Relaxed structures from a DFT study of interstitial Li at the I2 stacking fault on (0001) in GaN (P63mc)

They can include metastable forms and reference structures, such as a clean host or a free molecule. Learned potentials proposed many of the starting structures, and made any amorphous part.

A guest at one site (Ga120LiN120, charge +1), relaxed in r2SCAN:
241
Lattice="9.551 -5.5143 0 0 11.0286 0 -1.5918 -0.9191 25.9299" pbc="T T T"
N 7.962 -2.758 1.949
N 6.368 -0.001 1.95
N 4.774 2.756 1.949
N 3.184 5.515 1.95
N 1.592 8.274 1.949
N 4.777 -2.757 1.95
N 0.001 0 1.952
N 3.184 0 1.952
N 1.592 2.757 1.952
N 7.959 2.758 1.95
N 0.001 5.515 1.95
N 6.368 5.514 1.95
Ga 6.37 -3.676 2.58
Ga 1.592 -0.918 2.586
Ga 4.776 -0.919 2.583
Ga 7.96 -0.92 2.58
Ga 0.001 1.838 2.586
Ga 3.184 1.838 2.586
Ga 6.366 1.838 2.58
Ga 1.592 4.595 2.583
Ga 4.775 4.594 2.58
Ga 7.96 4.596 2.583
Ga 0.002 7.354 2.58
Ga 3.183 7.354 2.58
N 6.372 -3.676 4.536
N 1.592 -0.917 4.546
N 4.776 -0.919 4.542
N 7.962 -0.922 4.536
N 0.003 1.837 4.546
N 3.182 1.837 4.546
N 6.364 1.838 4.536
N 1.592 4.595 4.542
N 4.774 4.592 4.536
N 7.96 4.596 4.542
N 0.002 7.356 4.536
N 3.183 7.356 4.536
Ga 4.778 -2.761 5.162
Ga 7.962 -2.758 5.173
Ga 0 0 5.175
Ga 3.185 0 5.175
Ga 6.373 0 5.161
Ga 1.592 2.758 5.175
Ga 4.774 2.756 5.173
Ga 7.958 2.753 5.162
Ga -0.002 5.518 5.162
Ga 3.187 5.518 5.161
Ga 6.363 5.515 5.162
Ga 1.592 8.274 5.173
N 4.783 -2.766 7.119
N 7.966 -2.761 7.136
N -0.006 -0.004 7.144
N 3.191 -0.004 7.144
N 6.38 -0.001 7.119
N 7.953 2.748 7.119
N 1.592 2.765 7.144
N 4.77 2.754 7.136
N -0.004 5.525 7.119
N 3.189 5.525 7.119
N 6.356 5.513 7.119
N 1.593 8.279 7.136
Ga 4.8 -0.933 7.724
Ga 1.593 4.623 7.724
Ga 7.936 4.582 7.724
Ga 6.373 -3.683 7.758
Ga 1.592 -0.915 7.77
Ga 7.968 -0.92 7.758
Ga 0.004 1.836 7.77
Ga 3.181 1.836 7.77
Ga 6.363 1.832 7.758
Ga 4.768 4.595 7.758
Ga -0.003 7.36 7.758
Ga 3.188 7.36 7.758
N 6.388 -3.695 9.718
N 4.858 -0.966 9.686
N 1.593 -0.878 9.749
N 7.986 -0.927 9.718
N 0.036 1.818 9.749
N 3.149 1.818 9.749
N 6.348 1.82 9.718
N 7.878 4.548 9.686
N 4.75 4.588 9.718
N 1.593 4.69 9.686
N -0.006 7.379 9.718
N 3.191 7.379 9.718
Ga -0.148 -0.086 10.295
Ga 3.333 -0.086 10.294
Ga 1.592 2.929 10.295
Ga 4.804 -2.787 10.364
Ga 7.972 -2.764 10.365
Ga 6.408 -0.009 10.364
Ga 7.932 2.728 10.364
Ga 4.764 2.75 10.365
Ga 6.328 5.506 10.364
Ga -0.011 5.554 10.364
Ga 3.196 5.553 10.364
Ga 1.593 8.286 10.365
Li 1.593 0.919 11.015
N 4.775 -2.754 12.313
N 7.959 -2.756 12.314
N 0.032 0.018 12.289
N 3.153 0.018 12.288
N 6.365 0 12.313
N 1.593 2.722 12.289
N 4.777 2.758 12.314
N 7.961 2.761 12.313
N 0.003 5.512 12.313
N 3.182 5.513 12.313
N 6.371 5.514 12.313
N 1.593 8.271 12.314
Ga 7.964 -4.592 12.959
Ga 3.18 -1.836 12.958
Ga 6.368 -1.838 12.966
Ga 4.772 0.922 12.958
Ga 7.96 0.919 12.968
Ga 0 3.672 12.958
Ga 3.185 3.672 12.958
Ga 6.368 3.676 12.966
Ga 1.592 6.434 12.966
Ga 4.776 6.434 12.968
Ga 0.005 9.193 12.958
Ga 1.592 0.92 13.148
N 7.964 -4.596 14.908
N 3.183 -1.833 14.908
N 6.368 -1.838 14.912
N 4.771 0.919 14.908
N 7.96 0.92 14.911
N 0.004 3.673 14.908
N 3.181 3.673 14.908
N 6.368 3.677 14.912
N 1.592 6.434 14.912
N 4.776 6.434 14.911
N 0.002 9.195 14.908
N 1.592 0.92 15.012
Ga 6.367 -3.676 15.562
Ga 1.592 -0.946 15.598
Ga 4.777 -0.919 15.565
Ga 7.96 -0.918 15.562
Ga 6.368 1.838 15.562
Ga -0.024 1.853 15.598
Ga 3.208 1.853 15.598
Ga 1.592 4.597 15.565
Ga 4.776 4.597 15.562
Ga 7.959 4.595 15.565
Ga 0 7.353 15.562
Ga 3.185 7.353 15.562
N 6.368 -3.677 17.508
N 1.592 -0.924 17.53
N 4.776 -0.918 17.51
N 7.961 -0.919 17.508
N -0.004 1.841 17.53
N 3.189 1.841 17.53
N 6.367 1.838 17.508
N 1.592 4.595 17.51
N 4.775 4.596 17.508
N 7.96 4.596 17.51
N 0 7.354 17.508
N 3.185 7.354 17.508
Ga 7.954 -4.597 18.166
Ga 3.189 -1.841 18.166
Ga 6.369 -1.838 18.156
Ga 1.592 0.92 18.165
Ga 4.781 0.917 18.166
Ga 7.96 0.92 18.155
Ga 0 3.682 18.166
Ga 3.185 3.682 18.166
Ga 6.367 3.676 18.156
Ga 1.592 6.435 18.156
Ga 4.776 6.434 18.155
Ga -0.004 9.188 18.166
N 7.958 -4.596 20.109
N 3.186 -1.838 20.109
N 6.368 -1.838 20.103
N 1.592 0.919 20.109
N 4.778 0.918 20.109
N 7.96 0.92 20.103
N 0.001 3.678 20.109
N 3.184 3.678 20.109
N 6.367 3.676 20.103
N 1.592 6.434 20.103
N 4.776 6.434 20.103
N -0.001 9.19 20.109
Ga 6.367 -3.675 20.75
Ga 7.959 -0.918 20.75
Ga 6.369 1.839 20.75
Ga 4.777 4.597 20.75
Ga 0 7.351 20.75
Ga 3.184 7.351 20.75
Ga 1.592 -0.919 20.75
Ga 4.778 -0.92 20.751
Ga 0 1.839 20.75
Ga 3.185 1.839 20.751
Ga 1.592 4.598 20.751
Ga 7.958 4.595 20.751
N 6.367 -3.676 22.698
N 1.592 -0.919 22.698
N 4.776 -0.919 22.699
N 7.959 -0.918 22.698
N 0 1.839 22.698
N 3.184 1.838 22.699
N 6.368 1.839 22.698
N 1.592 4.596 22.699
N 4.777 4.596 22.698
N 7.959 4.595 22.699
N 0.001 7.352 22.698
N 3.184 7.352 22.698
Ga 7.96 -4.595 23.338
Ga 3.184 -1.838 23.338
Ga 6.368 -1.838 23.339
Ga 1.592 0.919 23.338
Ga 4.776 0.919 23.338
Ga 7.96 0.919 23.338
Ga 0 3.677 23.338
Ga 3.184 3.677 23.338
Ga 6.368 3.677 23.339
Ga 1.592 6.434 23.339
Ga 4.776 6.434 23.338
Ga 0 9.191 23.338
N 7.96 -4.595 25.29
N 3.184 -1.838 25.29
N 6.368 -1.838 25.29
N 1.592 0.919 25.29
N 4.776 0.919 25.29
N 7.96 0.919 25.29
N 0 3.676 25.29
N 3.184 3.676 25.29
N 6.368 3.677 25.29
N 1.592 6.434 25.29
N 4.776 6.434 25.29
N 0.001 9.191 25.29
Ga 3.184 -3.676 25.925
Ga 6.369 -3.677 25.925
Ga -1.591 -0.919 25.927
Ga 1.592 -0.919 25.926
Ga 4.776 -0.919 25.925
Ga 0.001 1.838 25.927
Ga 3.183 1.838 25.925
Ga 6.368 1.839 25.925
Ga -1.591 4.596 25.925
Ga 1.592 4.595 25.925
Ga 4.776 4.595 25.925
Ga 0 7.354 25.925

A guest at one site (Ga120LiN120, charge +1), relaxed in r2SCAN:
241
Lattice="9.551 -5.5143 0 0 11.0286 0 -1.5918 -0.9191 25.9299" pbc="T T T"
Ga 9.548 -5.512 0.005
Ga 4.773 -2.756 0.004
Ga 7.956 -2.755 0.005
Ga 3.181 0.002 0.005
Ga 6.365 0.002 0.005
Ga 9.548 0.002 0.005
Ga 1.588 2.76 0.004
Ga 4.773 2.76 0.005
Ga 7.957 2.76 0.004
Ga 3.181 5.516 0.005
Ga 6.365 5.516 0.005
Ga 1.589 8.274 0.005
N 4.773 -2.755 1.952
N 7.956 -2.755 1.952
N -0.003 0.002 1.952
N 3.181 0.002 1.952
N 6.365 0.002 1.952
N 1.589 2.76 1.952
N 4.773 2.76 1.952
N 7.957 2.76 1.952
N -0.003 5.517 1.952
N 3.181 5.517 1.952
N 6.365 5.516 1.952
N 1.589 8.274 1.952
Ga 6.365 -3.674 2.593
Ga 1.589 -0.917 2.593
Ga 4.773 -0.917 2.592
Ga 7.957 -0.917 2.593
Ga -0.003 1.841 2.593
Ga 3.181 1.841 2.592
Ga 6.365 1.841 2.593
Ga 1.589 4.598 2.593
Ga 4.773 4.598 2.593
Ga 7.956 4.597 2.593
Ga -0.003 7.355 2.593
Ga 3.181 7.355 2.593
N 6.365 -3.674 4.543
N 1.589 -0.917 4.543
N 4.773 -0.917 4.543
N 7.957 -0.917 4.543
N -0.003 1.84 4.543
N 3.181 1.84 4.543
N 6.365 1.84 4.543
N 1.589 4.598 4.543
N 4.773 4.598 4.543
N 7.956 4.597 4.543
N -0.003 7.355 4.543
N 3.181 7.355 4.543
Ga 4.773 -2.755 5.179
Ga 7.956 -2.755 5.18
Ga -0.003 0.002 5.179
Ga 3.181 0.002 5.179
Ga 6.365 0.002 5.179
Ga 1.589 2.76 5.179
Ga 4.773 2.76 5.179
Ga 7.956 2.759 5.18
Ga -0.003 5.517 5.18
Ga 3.181 5.517 5.18
Ga 6.365 5.517 5.18
Ga 1.589 8.274 5.179
N 4.773 -2.755 7.133
N 7.957 -2.755 7.134
N -0.003 0.002 7.133
N 3.181 0.002 7.133
N 6.365 0.002 7.133
N 1.589 2.76 7.133
N 4.772 2.76 7.133
N 7.956 2.759 7.134
N -0.003 5.517 7.134
N 3.181 5.517 7.134
N 6.365 5.517 7.134
N 1.589 8.274 7.133
Ga 6.364 -3.674 7.767
Ga 1.589 -0.917 7.766
Ga 4.773 -0.917 7.766
Ga 7.957 -0.916 7.767
Ga -0.002 1.84 7.764
Ga 3.181 1.84 7.766
Ga 6.364 1.84 7.764
Ga 1.589 4.598 7.767
Ga 4.773 4.598 7.767
Ga 7.956 4.598 7.767
Ga -0.003 7.354 7.767
Ga 3.181 7.356 7.764
N 6.365 -3.674 9.724
N 1.589 -0.917 9.723
N 4.773 -0.917 9.723
N 7.957 -0.917 9.724
N 0 1.839 9.721
N 3.181 1.84 9.723
N 6.362 1.839 9.721
N 1.589 4.598 9.724
N 4.773 4.598 9.724
N 7.956 4.598 9.724
N -0.003 7.355 9.724
N 3.181 7.358 9.721
Ga 7.96 -2.757 10.347
Ga 3.181 0.002 10.35
Ga 7.953 2.757 10.347
Ga 3.181 5.521 10.347
Ga 4.772 -2.755 10.35
Ga -0.002 0.002 10.35
Ga 6.364 0.003 10.35
Ga 1.589 2.759 10.35
Ga 4.773 2.759 10.35
Ga -0.003 5.517 10.354
Ga 6.365 5.517 10.354
Ga 1.59 8.274 10.35
N 4.774 -2.752 12.315
N 7.967 -2.761 12.307
N -0.001 0 12.315
N 3.181 0.002 12.314
N 6.363 0 12.315
N 1.592 2.759 12.315
N 4.77 2.759 12.315
N 7.946 2.753 12.307
N -0.003 5.517 12.317
N 3.181 5.529 12.307
N 6.365 5.517 12.317
N 1.588 8.277 12.315
Ga 7.958 -4.596 12.947
Ga 3.181 -1.834 12.942
Ga 6.379 -1.844 12.922
Ga 1.591 0.92 12.942
Ga 4.772 0.921 12.942
Ga 7.955 0.918 12.947
Ga 0.001 3.678 12.947
Ga 3.181 3.695 12.922
Ga 6.361 3.678 12.947
Ga 1.588 6.439 12.947
Ga 4.774 6.439 12.947
Ga -0.017 9.184 12.922
N 7.966 -4.6 14.908
N 6.409 -1.862 14.886
N 3.181 -1.82 14.922
N 1.603 0.913 14.922
N 4.759 0.913 14.922
N 7.948 0.914 14.908
N 0.008 3.674 14.908
N 3.181 3.73 14.886
N 6.354 3.674 14.908
N 1.588 6.447 14.908
N 4.775 6.447 14.908
N -0.047 9.167 14.886
Ga 1.507 -0.965 15.479
Ga 4.855 -0.965 15.479
Ga 3.181 1.935 15.479
Ga 6.376 -3.69 15.551
Ga 7.976 -0.919 15.551
Ga -0.001 1.839 15.553
Ga 6.363 1.839 15.553
Ga 1.581 4.615 15.551
Ga 4.781 4.615 15.551
Ga 7.937 4.596 15.551
Ga -0.014 7.338 15.551
Ga 3.181 7.356 15.553
Li 3.181 0.002 16.765
N 6.353 -3.669 17.502
N 1.619 -0.9 17.486
N 4.743 -0.9 17.486
N 7.946 -0.909 17.502
N 3.181 1.806 17.486
N -0.024 1.852 17.506
N 6.386 1.853 17.506
N 1.588 4.584 17.502
N 4.774 4.584 17.502
N 7.967 4.605 17.502
N 3.181 7.33 17.506
N 0.009 7.36 17.502
Ga 6.356 -1.831 18.147
Ga 3.181 3.668 18.147
Ga 0.006 9.198 18.147
Ga 7.942 -4.587 18.155
Ga 3.181 -1.913 18.207
Ga 7.972 0.927 18.155
Ga 1.523 0.96 18.207
Ga 4.84 0.96 18.207
Ga -0.015 3.688 18.155
Ga 6.377 3.688 18.155
Ga 1.587 6.419 18.155
Ga 4.775 6.419 18.155
N 7.954 -4.59 20.1
N 3.181 -1.844 20.123
N 6.359 -1.832 20.092
N 1.583 0.925 20.123
N 4.779 0.925 20.123
N 7.959 0.924 20.1
N -0.006 3.679 20.1
N 3.181 3.671 20.092
N 6.369 3.679 20.1
N 1.59 6.432 20.1
N 4.772 6.432 20.1
N 0.003 9.196 20.092
Ga 6.361 -3.673 20.749
Ga 7.954 -0.914 20.749
Ga 1.588 4.594 20.749
Ga 4.774 4.594 20.749
Ga 7.959 4.6 20.749
Ga 0.001 7.355 20.749
Ga 1.585 -0.919 20.763
Ga 4.777 -0.919 20.763
Ga -0.017 1.848 20.765
Ga 3.181 1.845 20.763
Ga 6.379 1.848 20.765
Ga 3.181 7.338 20.765
N 6.363 -3.673 22.693
N 1.589 -0.917 22.701
N 4.773 -0.917 22.701
N 7.955 -0.916 22.693
N -0.005 1.842 22.702
N 3.181 1.84 22.701
N 6.367 1.842 22.702
N 1.589 4.596 22.693
N 4.772 4.596 22.693
N 7.958 4.598 22.693
N -0.001 7.356 22.693
N 3.181 7.352 22.702
Ga 7.954 -4.593 23.345
Ga 3.181 -1.837 23.348
Ga 6.366 -1.837 23.346
Ga 1.588 0.922 23.348
Ga 4.774 0.922 23.348
Ga 7.959 0.921 23.345
Ga -0.004 3.681 23.345
Ga 3.181 3.68 23.346
Ga 6.366 3.681 23.345
Ga 1.588 6.433 23.345
Ga 4.774 6.433 23.345
Ga -0.004 9.192 23.346
N 7.956 -4.593 25.289
N 3.181 -1.836 25.291
N 6.365 -1.836 25.29
N 1.589 0.922 25.291
N 4.773 0.921 25.291
N 7.957 0.921 25.29
N -0.003 3.679 25.289
N 3.181 3.679 25.29
N 6.365 3.679 25.29
N 1.589 6.435 25.29
N 4.773 6.435 25.29
N -0.003 9.193 25.29

A guest at one site (Ga120LiN120, charge +1), relaxed in r2SCAN:
241
Lattice="9.551 -5.5143 0 0 11.0286 0 -1.5918 -0.9191 25.9299" pbc="T T T"
Ga 4.777 -2.756 -0.001
Ga 7.961 -2.757 0
Ga 0.001 0 0
Ga 3.185 0.001 0.001
Ga 6.368 0.001 0
Ga 1.593 2.757 0.001
Ga 4.776 2.757 0.001
Ga 7.96 2.757 -0.001
Ga 0.002 5.514 -0.001
Ga 3.185 5.514 0
Ga 6.368 5.514 -0.001
Ga 1.593 8.272 0
N 4.777 -2.756 1.953
N 7.961 -2.757 1.953
N 0.002 0.001 1.954
N 3.185 0.001 1.955
N 6.368 0.001 1.954
N 1.594 2.757 1.955
N 4.776 2.757 1.955
N 7.96 2.757 1.953
N 0.002 5.514 1.953
N 3.185 5.514 1.954
N 6.368 5.514 1.953
N 1.593 8.273 1.953
Ga 6.368 -3.676 2.584
Ga 1.594 -0.918 2.588
Ga 4.776 -0.918 2.588
Ga 7.96 -0.919 2.584
Ga 0.002 1.839 2.588
Ga 3.185 1.838 2.59
Ga 6.368 1.839 2.588
Ga 1.593 4.595 2.588
Ga 4.777 4.595 2.588
Ga 7.96 4.595 2.584
Ga 0.001 7.353 2.584
Ga 3.185 7.353 2.584
N 6.368 -3.676 4.54
N 1.594 -0.918 4.546
N 4.775 -0.919 4.546
N 7.96 -0.919 4.54
N 0.002 1.839 4.546
N 3.185 1.838 4.549
N 6.368 1.839 4.546
N 1.592 4.594 4.546
N 4.777 4.594 4.546
N 7.96 4.596 4.54
N 0.001 7.353 4.54
N 3.185 7.353 4.54
Ga 4.776 -2.759 5.17
Ga 7.958 -2.756 5.17
Ga 0 -0.001 5.169
Ga 3.185 0.001 5.178
Ga 6.37 -0.001 5.169
Ga 1.593 2.757 5.178
Ga 4.776 2.757 5.178
Ga 7.962 2.759 5.17
Ga -0.001 5.516 5.17
Ga 3.185 5.516 5.169
Ga 6.371 5.516 5.17
Ga 1.593 8.269 5.17
N 4.777 -2.761 7.128
N 7.957 -2.755 7.128
N -0.003 -0.002 7.128
N 3.185 0.001 7.145
N 6.372 -0.002 7.128
N 1.594 2.757 7.145
N 4.776 2.757 7.145
N 7.964 2.759 7.128
N -0.002 5.516 7.128
N 3.185 5.519 7.128
N 6.372 5.516 7.128
N 1.593 8.268 7.128
Ga 1.584 -0.926 7.749
Ga 4.786 -0.926 7.749
Ga -0.009 1.834 7.749
Ga 6.379 1.834 7.75
Ga 1.592 4.607 7.75
Ga 4.778 4.607 7.75
Ga 6.369 -3.676 7.762
Ga 7.962 -0.92 7.763
Ga 3.185 1.838 7.77
Ga 7.958 4.594 7.763
Ga 0.001 7.353 7.762
Ga 3.185 7.355 7.763
N 6.369 -3.676 9.721
N 1.575 -0.934 9.712
N 4.794 -0.934 9.712
N 7.962 -0.92 9.724
N -0.021 1.831 9.712
N 6.391 1.831 9.712
N 1.588 4.618 9.712
N 4.781 4.618 9.712
N 7.959 4.595 9.724
N 0.001 7.353 9.721
N 3.185 7.354 9.724
N 3.185 1.838 9.759
Ga 3.185 -0.084 10.295
Ga 1.52 2.799 10.295
Ga 4.849 2.799 10.295
Ga 4.781 -2.769 10.361
Ga 7.947 -2.754 10.361
Ga -0.005 -0.003 10.359
Ga 6.374 -0.003 10.359
Ga 7.973 2.76 10.361
Ga -0.007 5.525 10.361
Ga 3.185 5.521 10.359
Ga 6.377 5.525 10.361
Ga 1.589 8.259 10.361
Li 3.185 1.838 11.666
N 7.972 -2.765 12.317
N 4.778 -2.743 12.317
N -0.024 -0.014 12.317
N 3.185 0.034 12.306
N 6.393 -0.014 12.317
N 1.623 2.74 12.306
N 4.747 2.74 12.306
N 7.949 2.749 12.317
N 0.014 5.509 12.317
N 3.185 5.543 12.317
N 6.355 5.509 12.317
N 1.591 8.286 12.317
Ga 7.942 -4.6 12.97
Ga 6.382 -1.851 12.97
Ga 3.185 -1.829 12.964
Ga 1.517 0.876 13.027
Ga 4.852 0.876 13.027
Ga 7.978 0.914 12.97
Ga 0.009 3.672 12.964
Ga 6.36 3.672 12.964
Ga 3.185 3.764 13.027
Ga 1.589 6.452 12.97
Ga 4.781 6.452 12.97
Ga -0.013 9.178 12.97
N 7.958 -4.596 14.917
N 3.185 -1.831 14.911
N 6.371 -1.839 14.917
N 1.586 0.915 14.942
N 4.784 0.915 14.942
N 7.963 0.918 14.917
N 0.007 3.673 14.911
N 3.185 3.685 14.942
N 6.363 3.673 14.911
N 1.593 6.437 14.917
N 4.777 6.437 14.917
N -0.002 9.189 14.917
Ga 6.368 -3.676 15.573
Ga 1.59 -0.931 15.582
Ga 4.78 -0.931 15.582
Ga 7.963 -0.92 15.568
Ga -0.011 1.842 15.582
Ga 3.185 1.838 15.576
Ga 6.381 1.842 15.582
Ga 1.584 4.604 15.582
Ga 4.786 4.604 15.582
Ga 7.958 4.594 15.568
Ga 0.001 7.353 15.573
Ga 3.185 7.355 15.568
N 6.368 -3.676 17.516
N 1.593 -0.921 17.52
N 4.777 -0.921 17.52
N 7.961 -0.919 17.513
N -0.001 1.839 17.52
N 3.185 1.838 17.515
N 6.371 1.839 17.52
N 1.591 4.597 17.52
N 4.778 4.597 17.52
N 7.959 4.595 17.513
N 0.001 7.353 17.516
N 3.185 7.354 17.513
Ga 7.958 -4.597 18.166
Ga 3.185 -1.84 18.168
Ga 6.371 -1.839 18.166
Ga 1.592 0.919 18.165
Ga 4.777 0.919 18.165
Ga 7.962 0.918 18.166
Ga 0 3.677 18.168
Ga 3.185 3.677 18.165
Ga 6.37 3.677 18.168
Ga 1.593 6.436 18.166
Ga 4.776 6.436 18.166
Ga -0.002 9.19 18.166
N 7.96 -4.596 20.11
N 3.185 -1.838 20.111
N 6.369 -1.838 20.11
N 1.593 0.919 20.109
N 4.777 0.919 20.109
N 7.961 0.919 20.11
N 0.001 3.677 20.111
N 3.185 3.677 20.109
N 6.369 3.677 20.111
N 1.593 6.434 20.11
N 4.776 6.434 20.11
N 0 9.191 20.11
Ga 6.368 -3.676 20.755
Ga 1.592 -0.919 20.754
Ga 4.777 -0.919 20.754
Ga 7.96 -0.919 20.756
Ga 0.001 1.838 20.754
Ga 3.185 1.838 20.754
Ga 6.369 1.838 20.754
Ga 1.593 4.596 20.754
Ga 4.776 4.596 20.754
Ga 7.96 4.596 20.756
Ga 0.001 7.353 20.755
Ga 3.185 7.353 20.756
N 6.369 -3.676 22.702
N 1.593 -0.919 22.702
N 4.777 -0.919 22.702
N 7.96 -0.919 22.703
N 0.001 1.838 22.702
N 3.185 1.838 22.701
N 6.368 1.838 22.702
N 1.593 4.596 22.702
N 4.776 4.596 22.702
N 7.96 4.596 22.703
N 0.001 7.353 22.702
N 3.185 7.353 22.703
Ga 7.961 -4.595 23.343
Ga 3.185 -1.837 23.343
Ga 6.368 -1.838 23.343
Ga 1.593 0.919 23.343
Ga 4.776 0.919 23.343
Ga 7.96 0.919 23.343
Ga 0.001 3.676 23.343
Ga 3.185 3.676 23.343
Ga 6.368 3.676 23.343
Ga 1.593 6.433 23.343
Ga 4.777 6.434 23.343
Ga 0.001 9.191 23.343
N 7.961 -4.595 25.293
N 3.185 -1.837 25.293
N 6.368 -1.838 25.294
N 1.593 0.919 25.293
N 4.776 0.919 25.293
N 7.96 0.919 25.293
N 0.001 3.676 25.293
N 3.185 3.676 25.293
N 6.369 3.677 25.293
N 1.593 6.433 25.294
N 4.777 6.434 25.293
N 0.001 9.191 25.293
